Relaxed structures: P63/mmc Ta4AlC3(0001) on P21/c La2Si2O7(011)

10 cells of Ta4AlC3(0001) on 1 of La2Si2O7(011), with [1-100] along [100]; the film is strained by +1.3% and +0.3% in the plane and −0.7% along its normal. The learned potential PET-MAD placed the film on the substrate, for up to three pairs of terminations. DFT then relaxed up to 6 Å on each side of the interface, with the rest of the substrate held and the rest of the film rigid, and the same atoms of each slab alone.

The interface (10 Al, 30 C, 24 La, 84 O, 24 Si and 40 Ta atoms), relaxed in r2SCAN+rVV10:
212
Lattice="5.4243 0 0 -0.0936 15.7818 0 0 0 46.08" pbc="T T F"
La 4.159 8.813 6.727
La 4.361 2.788 6.933
O 2.598 10.458 6.944
O 1.254 2.454 7.16
O -0.059 10.707 7.303
O 0.51 7.665 7.386
O 4.003 0.796 7.545
La 3.93 12.674 7.936
Si 1.398 10.665 8.037
O 2.923 4.249 8.131
O 0.158 4.462 8.203
Si 1.486 3.535 8.335
O 3.037 7.548 8.251
O 5.3 14.545 8.611
Si 1.482 7.847 8.677
O 1.75 12.05 8.769
Si 4.056 15.571 8.793
O 2.789 14.564 8.926
O 1.398 9.43 9.107
La 4.201 5.778 9.578
O 1.453 2.929 9.878
O 0.997 6.945 9.911
O 4.534 12.316 10.023
O 4.272 0.711 10.141
La 1.281 13.653 10.517
O 3.96 10.018 11.097
Si 1.524 3.777 11.265
O 2.748 4.847 11.263
O 3.736 7.356 11.35
Si 4.138 11.605 11.41
O 0.158 4.639 11.544
Si 4.211 0.273 11.692
O -0.082 15.005 12.042
Si 3.972 8.756 12.087
O 2.79 12.223 12.076
O 2.753 15.262 12.118
La 1.401 6.818 12.242
O -0.044 11.924 12.406
O 4.497 1.539 12.647
O 1.871 2.879 12.556
O 5.337 8.669 12.982
O 2.748 8.839 13.19
La 4.075 3.812 13.381
La 1.358 0.878 13.54
La 4.066 13.662 13.814
La 1.349 10.728 13.973
O 2.677 5.701 14.165
O 0.087 5.87 14.372
O 0.927 13.001 14.708
O 3.553 11.661 14.799
O 0.044 2.616 14.948
La 4.023 7.722 15.113
O 2.578 15.059 15.237
O 2.634 2.317 15.279
Si 1.452 5.784 15.268
O -0.011 15.317 15.313
Si 1.214 14.267 15.662
O 5.299 9.881 15.77
Si 1.278 2.92 15.961
O 1.738 7.153 16.068
Si 3.943 10.743 16.064
O 2.71 9.691 16.173
O 1.448 4.509 16.269
La 4.108 0.986 16.753
O 1.217 13.835 17.225
O 0.888 2.108 17.296
O 4.537 7.585 17.339
O 4.113 11.64 17.41
La 1.317 8.707 17.881
O 3.976 5.184 18.365
O 2.715 0.002 18.461
O 3.686 2.54 18.567
Si 1.388 14.732 18.571
Si 4.147 6.773 18.674
O 0.031 15.594 18.865
Si 4.117 11.208 18.973
O 5.342 10.158 19.322
Si 3.973 3.909 19.367
O 2.79 7.377 19.356
O 2.753 10.415 19.398
La 1.401 1.971 19.522
O 5.38 7.077 19.686
O 1.778 13.814 19.836
O 4.404 12.474 19.927
O 5.337 3.823 20.262
O 2.748 3.993 20.47
La 3.982 14.747 20.661
La 1.264 11.813 20.82
La 4.066 8.816 21.094
La 1.349 5.881 21.253
O 2.677 0.854 21.445
O 0.087 1.024 21.652
O 0.927 8.154 21.988
O 3.553 6.814 22.079
O -0.049 13.551 22.228
La 4.023 2.875 22.393
Si 1.453 0.962 22.515
O 2.578 10.213 22.517
O 0.006 10.457 22.619
O 2.492 13.302 22.629
Si 1.222 9.402 22.968
O 5.291 5.083 23.094
O 1.77 2.342 23.262
Si 1.14 13.918 23.285
O 2.744 4.806 23.369
Si 3.912 5.93 23.361
O 1.346 15.536 23.599
La 4.024 11.899 24.071
O 1.17 8.887 24.544
O 4.709 2.378 24.613
O 3.959 6.827 24.732
O 0.686 13.359 24.713
La 1.118 3.909 24.945
O 2.516 10.868 25.649
Si 1.194 9.953 25.809
O -0.039 10.981 25.753
O 3.477 13.559 25.863
O 4.028 0.38 26.037
Si 4.178 2.07 26.104
O 2.209 5.433 26.114
Si 3.65 6.074 26.191
O 2.696 2.593 26.315
O 4.897 5.086 26.351
La 1.453 0.632 26.562
La 1.396 12.63 26.812
Si 3.991 14.71 26.823
La 0.832 7.037 26.977
O 5.395 2.336 27.15
O 1.102 9.223 27.261
O 3.525 7.203 27.356
O 0.052 14.645 27.466
O 2.836 14.869 27.981
Ta 0.37 2.325 29.566
Ta 3.219 7.068 29.564
Ta 3.099 0.71 29.696
Ta 3.111 3.917 29.68
Ta 0.439 5.495 29.744
Ta 0.464 8.764 29.678
Ta 3.123 10.325 29.723
Ta 0.275 14.929 29.707
Ta 0.349 11.85 29.815
Ta 3.063 13.398 29.753
C 4.947 0.777 30.83
C 2.199 2.336 30.803
C 4.919 3.891 30.809
C 2.268 5.531 30.836
C 4.976 7.125 30.836
C 2.26 8.654 30.787
C 2.096 14.978 30.845
C 4.91 10.234 30.891
C 2.192 11.823 30.936
C 4.866 13.412 30.932
Ta 1.318 0.789 32.117
Ta 4.051 2.352 32.11
Ta 1.31 3.92 32.105
Ta 4.049 5.505 32.121
Ta 1.353 7.101 32.11
Ta 4.021 8.655 32.111
Ta 1.306 10.221 32.161
Ta 4.012 11.815 32.188
Ta 1.264 13.412 32.176
Ta 3.951 14.984 32.159
C 3.144 0.781 33.469
C 0.425 2.36 33.461
C 3.14 3.929 33.453
C 0.432 5.507 33.462
C 3.138 7.076 33.464
C 0.409 8.652 33.473
C 3.112 10.23 33.481
C 0.391 11.81 33.491
C 3.084 13.403 33.49
C 0.353 14.986 33.48
Ta 4.973 0.771 34.785
Ta 2.251 2.349 34.785
Ta 4.954 3.927 34.785
Ta 2.233 5.505 34.785
Ta 4.935 7.084 34.785
Ta 2.214 8.662 34.785
Ta 4.917 10.24 34.785
Ta 2.195 11.818 34.785
Ta 4.898 13.396 34.785
Ta 2.177 14.974 34.785
C 1.36 0.768 36.064
C 4.062 2.346 36.064
C 1.341 3.925 36.064
C 4.044 5.503 36.064
C 1.322 7.081 36.064
C 4.025 8.659 36.064
C 1.303 10.237 36.064
C 4.006 11.815 36.064
C 1.285 13.394 36.064
C 3.987 14.972 36.064
Ta 3.172 0.764 37.242
Ta 0.451 2.342 37.242
Ta 3.153 3.92 37.242
Ta 0.432 5.499 37.242
Ta 3.135 7.077 37.242
Ta 0.413 8.655 37.242
Ta 3.116 10.233 37.242
Ta 0.394 11.811 37.242
Ta 3.097 13.389 37.242
Ta 0.376 14.968 37.242
Al 4.972 0.766 39.422
Al 2.25 2.344 39.422
Al 4.953 3.922 39.422
Al 2.232 5.5 39.422
Al 4.934 7.078 39.422
Al 2.213 8.656 39.422
Al 4.916 10.235 39.422
Al 2.194 11.813 39.422
Al 4.897 13.391 39.422
Al 2.175 14.969 39.422

The strained slab of P63/mmc Ta4AlC3(0001) alone (10 Al, 30 C and 40 Ta atoms), relaxed in r2SCAN+rVV10:
80
Lattice="5.4243 0 0 -0.0936 15.7818 0 0 0 23.04" pbc="T T F"
Ta 3.163 0.822 6.662
Ta 0.441 2.401 6.662
Ta 3.144 3.979 6.662
Ta 0.422 5.557 6.662
Ta 3.125 7.135 6.662
Ta 0.404 8.713 6.662
Ta 3.106 10.291 6.662
Ta 0.385 11.87 6.662
Ta 3.088 13.448 6.662
Ta 0.366 15.026 6.662
C 4.976 0.82 7.808
C 2.254 2.398 7.808
C 4.957 3.976 7.808
C 2.236 5.554 7.808
C 4.938 7.133 7.808
C 2.217 8.711 7.808
C 4.92 10.289 7.808
C 2.198 11.867 7.808
C 4.901 13.445 7.808
C 2.18 15.024 7.808
Ta 1.361 0.818 9.104
Ta 4.064 2.396 9.104
Ta 1.343 3.974 9.104
Ta 4.045 5.552 9.104
Ta 1.324 7.131 9.104
Ta 4.027 8.709 9.104
Ta 1.305 10.287 9.104
Ta 4.008 11.865 9.104
Ta 1.287 13.444 9.104
Ta 3.989 15.021 9.104
C 3.174 0.816 10.438
C 0.453 2.394 10.438
C 3.155 3.973 10.438
C 0.434 5.551 10.438
C 3.136 7.129 10.438
C 0.415 8.707 10.438
C 3.118 10.286 10.438
C 0.396 11.864 10.438
C 3.099 13.442 10.438
C 0.377 15.02 10.438
Ta 4.986 0.815 11.746
Ta 2.265 2.393 11.746
Ta 4.968 3.971 11.746
Ta 2.246 5.549 11.746
Ta 4.949 7.127 11.746
Ta 2.227 8.706 11.746
Ta 4.93 10.284 11.746
Ta 2.209 11.862 11.746
Ta 4.912 13.44 11.746
Ta 2.19 15.018 11.746
C 1.373 0.812 13.026
C 4.076 2.39 13.026
C 1.354 3.968 13.026
C 4.057 5.547 13.026
C 1.336 7.125 13.026
C 4.038 8.703 13.026
C 1.317 10.281 13.026
C 4.02 11.859 13.026
C 1.298 13.437 13.026
C 4.001 15.016 13.026
Ta 3.186 0.808 14.203
Ta 0.464 2.386 14.203
Ta 3.167 3.964 14.203
Ta 0.445 5.542 14.203
Ta 3.148 7.121 14.203
Ta 0.427 8.699 14.203
Ta 3.129 10.277 14.203
Ta 0.408 11.855 14.203
Ta 3.111 13.433 14.203
Ta 0.389 15.011 14.203
Al 4.985 0.809 16.384
Al 2.264 2.388 16.384
Al 4.967 3.966 16.384
Al 2.245 5.544 16.384
Al 4.948 7.122 16.384
Al 2.226 8.7 16.384
Al 4.929 10.278 16.384
Al 2.208 11.857 16.384
Al 4.91 13.435 16.384
Al 2.189 15.013 16.384

The interface (10 Al, 30 C, 24 La, 84 O, 24 Si and 40 Ta atoms), relaxed in r2SCAN+rVV10:
212
Lattice="5.4243 0 0 -0.0936 15.7818 0 0 0 48" pbc="T T F"
La 4.159 8.813 7.296
La 4.361 2.788 7.502
O 2.598 10.458 7.514
O 1.254 2.454 7.73
O -0.059 10.707 7.873
O 0.51 7.665 7.955
O 4.003 0.796 8.115
La 3.93 12.674 8.506
Si 1.398 10.665 8.607
O 2.923 4.249 8.701
O 0.158 4.462 8.772
O 3.037 7.548 8.821
Si 1.486 3.535 8.905
Si 1.482 7.847 9.246
O 5.3 14.545 9.18
O 1.75 12.05 9.338
Si 4.056 15.571 9.363
O 2.789 14.564 9.496
O 1.398 9.43 9.676
La 4.201 5.778 10.147
O 1.453 2.929 10.447
O 0.997 6.945 10.48
O 4.534 12.316 10.593
O 4.272 0.711 10.711
La 1.281 13.653 11.087
O 3.96 10.018 11.667
Si 1.524 3.777 11.835
O 2.748 4.847 11.833
O 3.736 7.356 11.92
Si 4.138 11.605 11.98
O 0.158 4.639 12.114
Si 4.211 0.273 12.261
O 2.79 12.223 12.646
O -0.082 15.005 12.611
Si 3.972 8.756 12.657
O 2.753 15.262 12.688
La 1.401 6.818 12.812
O -0.044 11.924 12.976
O 1.871 2.879 13.126
O 4.497 1.539 13.217
O 5.337 8.669 13.552
O 2.748 8.839 13.76
La 4.075 3.812 13.951
La 1.358 0.878 14.11
La 4.066 13.662 14.384
La 1.349 10.728 14.543
O 2.677 5.701 14.734
O 0.087 5.87 14.942
O 0.927 13.001 15.277
O 3.553 11.661 15.368
O 0.044 2.616 15.518
La 4.023 7.722 15.682
O 2.634 2.317 15.848
Si 1.452 5.784 15.837
O 2.578 15.059 15.806
O -0.011 15.317 15.883
Si 1.214 14.267 16.232
O 5.299 9.881 16.339
Si 1.278 2.92 16.53
O 1.738 7.153 16.637
Si 3.943 10.743 16.633
O 2.71 9.691 16.743
O 1.448 4.509 16.839
La 4.108 0.986 17.323
O 1.217 13.835 17.794
O 0.888 2.108 17.866
O 4.537 7.585 17.908
O 4.113 11.64 17.98
La 1.317 8.707 18.451
O 3.976 5.184 18.935
O 2.715 0.002 19.031
O 3.686 2.54 19.137
Si 1.388 14.732 19.141
Si 4.147 6.773 19.244
O 0.031 15.594 19.435
Si 4.117 11.208 19.542
Si 3.973 3.909 19.937
O 2.79 7.377 19.926
O 5.342 10.158 19.891
O 2.753 10.415 19.968
La 1.401 1.971 20.092
O 5.38 7.077 20.256
O 1.778 13.814 20.406
O 4.404 12.474 20.497
O 5.337 3.823 20.832
O 2.748 3.993 21.04
La 3.982 14.747 21.231
La 1.264 11.813 21.39
La 4.066 8.816 21.664
La 1.349 5.881 21.823
O 2.677 0.854 22.014
O 0.087 1.024 22.222
O 3.553 6.814 22.648
O 0.927 8.154 22.557
O -0.049 13.551 22.798
La 4.023 2.875 22.962
Si 1.446 0.969 23.096
O 2.578 10.213 23.086
O -0.001 10.47 23.19
O 2.513 13.255 23.218
Si 1.221 9.41 23.526
O 5.278 5.057 23.685
O 1.706 2.381 23.806
Si 1.159 13.913 23.836
Si 3.909 5.927 23.945
O 2.724 4.82 23.992
O 1.366 15.506 24.126
La 4.062 11.889 24.675
O 4.538 2.167 25.096
O 1.191 8.928 25.085
O 3.971 6.851 25.284
O 0.717 13.282 25.253
La 1.156 3.872 25.613
O 2.513 10.978 26.175
Si 1.278 9.938 26.373
O 0.003 10.943 26.484
Si 4.095 1.868 26.594
Si 3.82 6.17 26.788
O 5.085 5.176 26.921
O 2.352 5.514 26.873
O 3.621 13.408 26.924
O 3.656 0.28 26.992
O 2.712 2.581 27.013
La 1.333 12.708 27.349
O 5.378 2.228 27.503
O 1.408 9.116 27.744
Si 4.046 14.691 27.776
La 0.978 6.986 27.995
O 3.997 7.255 27.977
O 0.195 14.795 28.119
La 1.604 1.037 28.316
O 3.107 14.696 29.167
Al 3.038 14.35 30.917
Al 3.428 1.936 31.047
Al 3.018 7.69 31.024
Al 0.743 3.036 31.075
Al 2.996 4.666 31.055
Al 3.057 11.174 31.068
Al 0.593 12.536 31.057
Al 0.274 0.338 31.174
Al 0.666 6.285 31.158
Al 0.586 9.615 31.169
Ta 4.076 9.511 33.236
Ta 4.063 12.668 33.233
Ta 1.335 14.252 33.217
Ta 4.119 0.053 33.296
Ta 4.152 3.214 33.319
Ta 1.409 4.77 33.341
Ta 4.102 6.359 33.252
Ta 1.377 7.949 33.322
Ta 1.439 1.633 33.353
Ta 1.364 11.093 33.355
C 2.316 0.027 34.49
C 5.04 1.622 34.51
C 2.338 3.208 34.521
C 5.016 4.802 34.504
C 2.301 6.368 34.504
C 4.978 7.941 34.477
C 2.294 9.515 34.498
C 4.95 11.097 34.477
C 2.26 12.696 34.475
C 4.958 14.252 34.456
Ta 3.141 14.247 35.741
Ta 0.515 0.041 35.761
Ta 3.242 1.628 35.777
Ta 0.506 3.201 35.787
Ta 3.209 4.794 35.77
Ta 0.481 6.37 35.766
Ta 3.194 7.946 35.757
Ta 0.458 9.522 35.765
Ta 3.181 11.099 35.76
Ta 0.443 12.685 35.751
C 4.135 0.054 37.083
C 1.414 1.632 37.083
C 4.116 3.21 37.083
C 1.395 4.788 37.083
C 4.098 6.367 37.083
C 1.376 7.945 37.083
C 4.079 9.523 37.083
C 1.357 11.101 37.083
C 4.06 12.679 37.083
C 1.339 14.257 37.083
Ta 2.321 0.053 38.4
Ta 5.024 1.632 38.4
Ta 2.303 3.21 38.4
Ta 5.006 4.788 38.4
Ta 2.284 6.366 38.4
Ta 4.987 7.944 38.4
Ta 2.265 9.522 38.4
Ta 4.968 11.101 38.4
Ta 2.247 12.679 38.4
Ta 4.949 14.257 38.4
C 0.516 0.053 39.675
C 3.218 1.632 39.675
C 0.497 3.21 39.675
C 3.2 4.788 39.675
C 0.478 6.366 39.675
C 3.181 7.944 39.675
C 0.459 9.523 39.675
C 3.162 11.101 39.675
C 0.441 12.679 39.675
C 3.143 14.257 39.675
Ta 4.131 0.055 40.864
Ta 1.41 1.633 40.864
Ta 4.112 3.211 40.864
Ta 1.391 4.79 40.864
Ta 4.094 6.368 40.864
Ta 1.372 7.946 40.864
Ta 4.075 9.524 40.864
Ta 1.354 11.102 40.864
Ta 4.056 12.68 40.864
Ta 1.335 14.259 40.864

The strained slab of P63/mmc Ta4AlC3(0001) alone (10 Al, 30 C and 40 Ta atoms), relaxed in r2SCAN+rVV10:
80
Lattice="5.4243 0 0 -0.0936 15.7818 0 0 0 23.04" pbc="T T F"
Al 0.355 0.102 6.596
Al 3.059 1.68 6.596
Al 0.336 3.259 6.596
Al 3.038 4.837 6.596
Al 0.319 6.415 6.596
Al 3.019 7.993 6.596
Al 0.3 9.571 6.596
Al 3 11.149 6.596
Al 0.282 12.728 6.596
Al 2.981 14.306 6.596
Ta 3.974 0.104 8.818
Ta 1.253 1.683 8.818
Ta 3.956 3.261 8.818
Ta 1.234 4.839 8.819
Ta 3.937 6.417 8.818
Ta 1.216 7.995 8.819
Ta 3.918 9.574 8.818
Ta 1.197 11.152 8.819
Ta 3.9 12.73 8.818
Ta 1.178 14.308 8.819
C 2.163 0.106 10.015
C 4.866 1.684 10.015
C 2.144 3.262 10.015
C 4.847 4.841 10.015
C 2.126 6.419 10.015
C 4.828 7.997 10.015
C 2.107 9.575 10.015
C 4.809 11.153 10.015
C 2.088 12.732 10.015
C 4.791 14.309 10.015
Ta 0.358 0.107 11.287
Ta 3.061 1.685 11.287
Ta 0.339 3.263 11.287
Ta 3.042 4.841 11.287
Ta 0.32 6.419 11.287
Ta 3.023 7.998 11.287
Ta 0.302 9.576 11.287
Ta 3.005 11.154 11.287
Ta 0.283 12.732 11.287
Ta 2.986 14.31 11.287
C 3.968 0.109 12.605
C 1.247 1.687 12.605
C 3.949 3.266 12.605
C 1.228 4.844 12.605
C 3.931 6.422 12.605
C 1.209 8 12.605
C 3.912 9.578 12.605
C 1.19 11.157 12.605
C 3.893 12.735 12.605
C 1.172 14.313 12.605
Ta 2.154 0.109 13.923
Ta 4.857 1.687 13.923
Ta 2.136 3.265 13.923
Ta 4.838 4.843 13.923
Ta 2.117 6.422 13.923
Ta 4.82 8 13.923
Ta 2.098 9.578 13.923
Ta 4.801 11.156 13.923
Ta 2.079 12.734 13.923
Ta 4.782 14.312 13.923
C 0.348 0.109 15.197
C 3.051 1.687 15.197
C 0.33 3.265 15.197
C 3.033 4.843 15.197
C 0.311 6.422 15.197
C 3.014 8 15.197
C 0.292 9.578 15.197
C 2.995 11.156 15.197
C 0.274 12.734 15.197
C 2.976 14.313 15.197
Ta 3.964 0.111 16.386
Ta 1.243 1.689 16.386
Ta 3.945 3.267 16.386
Ta 1.224 4.845 16.386
Ta 3.927 6.423 16.386
Ta 1.205 8.001 16.386
Ta 3.908 9.58 16.386
Ta 1.187 11.158 16.386
Ta 3.889 12.736 16.386
Ta 1.168 14.314 16.386
